Relaxed structures: CdInPSe

The outermost plane of P on both faces of a (11-20) film of CdInPSe was replaced by As or Sb. The film has 16 atoms in its cell. They relaxed, at the in-plane lattice that an earlier step gave it.

A (11-20) film of CdInPSe, about 8 Å thick (on the ordered crystal's own axes), relaxed in PBEsol:
16
Lattice="7.372 0 0 -2.3991 6.8777 0 0 0 19.3083" pbc="T T F"
P 3.731 2.632 6.267
Se -0.953 6.034 6.257
Cd 5.942 3.551 6.97
In 3.641 0.279 7.064
Cd -2.272 6.798 8.403
In 2.772 3.423 8.467
Se 0.264 2.554 8.69
P 2.72 5.971 8.688
P 3.92 2.532 10.621
Se -0.936 5.993 10.618
In 1.572 6.862 10.841
Cd -1.072 3.359 10.905
In 2.442 3.718 12.244
Cd 7.141 0.113 12.338
P 2.532 6.071 13.041
Se 0.247 2.595 13.051

A (11-20) film of CdInPSe, about 8 Å thick (on the ordered crystal's own axes), relaxed in r2SCAN:
16
Lattice="7.372 0 0 -2.3991 6.8777 0 0 0 19.3083" pbc="T T F"
P 3.722 2.633 6.242
Se -0.948 6.038 6.205
Cd 5.958 3.539 6.913
In 3.644 0.274 7.016
Cd -2.274 6.793 8.376
In 2.775 3.426 8.453
Se 0.265 2.562 8.684
P 2.702 5.977 8.676
P 3.902 2.538 10.633
Se -0.935 6.001 10.624
Cd -1.074 3.354 10.932
In 1.576 6.865 10.855
In 2.445 3.713 12.292
Cd 7.158 0.1 12.395
Se 0.251 2.599 13.103
P 2.523 6.072 13.066

A (11-20) film of CdInPSe, about 8 Å thick (on the ordered crystal's own axes), with As for the outermost P, relaxed in PBEsol:
16
Lattice="7.372 0 0 -2.3991 6.8777 0 0 0 19.7951" pbc="T T F"
As 3.705 2.661 6.382
Se -0.958 6.031 6.489
Cd 5.98 3.548 7.208
In 3.641 0.256 7.293
Cd -2.276 6.795 8.634
In 2.771 3.428 8.708
P 2.717 5.975 8.94
Se 0.266 2.548 8.951
Se -0.933 5.987 10.844
P 3.916 2.537 10.855
In 1.571 6.867 11.087
Cd -1.077 3.356 11.161
In 2.442 3.695 12.502
Cd 7.18 0.109 12.587
Se 0.242 2.592 13.306
As 2.505 6.1 13.413

A (11-20) film of CdInPSe, about 8 Å thick (on the ordered crystal's own axes), with As for the outermost P, relaxed in r2SCAN:
16
Lattice="7.372 0 0 -2.3991 6.8777 0 0 0 19.7951" pbc="T T F"
As 3.695 2.664 6.358
Se -0.955 6.034 6.438
In 3.644 0.253 7.243
Cd 5.997 3.534 7.151
Cd -2.277 6.79 8.608
In 2.775 3.431 8.696
Se 0.267 2.556 8.944
P 2.698 5.982 8.926
P 3.898 2.543 10.869
Se -0.932 5.995 10.851
In 1.575 6.87 11.099
Cd -1.078 3.351 11.187
Cd 7.197 0.095 12.644
In 2.445 3.692 12.552
Se 0.245 2.595 13.357
As 2.496 6.103 13.437

A (11-20) film of CdInPSe, about 8 Å thick (on the ordered crystal's own axes), with Sb for the outermost P, relaxed in PBEsol:
16
Lattice="7.372 0 0 -2.3991 6.8777 0 0 0 19.7951" pbc="T T F"
Sb 3.676 2.711 6.141
Se -0.972 6.031 6.481
Cd 6.059 3.543 7.184
In 3.644 0.21 7.267
Cd -2.289 6.785 8.626
In 2.759 3.443 8.693
Se 0.267 2.535 8.974
P 2.703 5.984 8.965
P 3.903 2.545 10.83
Se -0.933 5.974 10.821
In 3.958 0.004 11.103
Cd -1.09 3.346 11.169
In 2.444 3.649 12.528
Cd 7.259 0.105 12.611
Se 0.227 2.592 13.314
Sb 2.476 6.15 13.654

A (11-20) film of CdInPSe, about 8 Å thick (on the ordered crystal's own axes), with Sb for the outermost P, relaxed in r2SCAN:
16
Lattice="7.372 0 0 -2.3991 6.8777 0 0 0 19.7951" pbc="T T F"
Sb 3.666 2.715 6.105
Se -0.97 6.033 6.436
Cd 6.079 3.525 7.122
In 3.648 0.206 7.217
Cd -2.291 6.78 8.603
In 2.763 3.447 8.677
Se 0.268 2.544 8.964
P 2.684 5.992 8.953
P 3.883 2.553 10.842
Se -0.932 5.983 10.831
In 3.962 0.008 11.118
Cd -1.092 3.341 11.192
In 2.448 3.645 12.578
Cd 7.278 0.086 12.673
Se 0.229 2.594 13.359
Sb 2.467 6.154 13.69
